Relaxed crystal structures

Ba8IrO2 (C2/m), relaxed in r2SCAN+rVV10:
{"group": "C2/m", "cell": {"a": 14.256, "b": 10.226, "c": 7.285, "beta": 90.82}, "sites": [["Ba", "4i", 0.1667, 0, 0.2915], ["Ba", "4i", 0.3608, 0, 0.7252], ["Ba", "8j", 0.1074, 0.1903, 0.7742], ["Ir", "2a", 0, 0, 0], ["O", "4i", 0.1978, 0, 0.6366]]}

In2Ir2O7 (Fd-3m), relaxed in r2SCAN+rVV10:
{"group": "Fd-3m", "origin": 2, "cell": {"a": 9.979}, "sites": [["In", "16c", 0, 0, 0], ["Ir", "16d", 0.5, 0.5, 0.5], ["O", "8a", 0.125, 0.125, 0.125], ["O", "48f", 0.4112, 0.125, 0.125]]}

InIrO4 (P21/c), relaxed in r2SCAN+rVV10:
{"group": "P2_1/c", "cell": {"a": 5.716, "b": 4.67, "c": 5.528, "beta": 108.68}, "sites": [["In", "2a", 0, 0, 0], ["Ir", "2d", 0.5, 0, 0.5], ["O", "4e", 0.1684, 0.1591, 0.3722], ["O", "4e", 0.3708, 0.7093, 0.6735]]}

InIrO4 (P2/c), relaxed in r2SCAN+rVV10:
{"group": "P2/c", "cell": {"a": 4.59, "b": 5.752, "c": 5.305, "beta": 92.69}, "sites": [["In", "2f", 0.5, 0.6619, 0.25], ["Ir", "2e", 0, 0.1453, 0.25], ["O", "4g", 0.2176, 0.1026, 0.9396], ["O", "4g", 0.2523, 0.3744, 0.4046]]}

Y5Ir2O12 (C2/m), relaxed in r2SCAN+rVV10:
{"group": "C2/m", "cell": {"a": 12.269, "b": 5.939, "c": 7.161, "beta": 107.09}, "sites": [["Y", "2a", 0, 0, 0], ["Y", "4i", 0.3008, 0, 0.1388], ["Y", "4i", 0.3074, 0, 0.6695], ["Ir", "4h", 0, 0.2478, 0.5], ["O", "4i", 0.0001, 0, 0.3195], ["O", "4i", 0.5, 0, 0.6874], ["O", "8j", 0.1518, 0.2493, 0.0732], ["O", "8j", 0.1658, 0.2653, 0.5845]]}
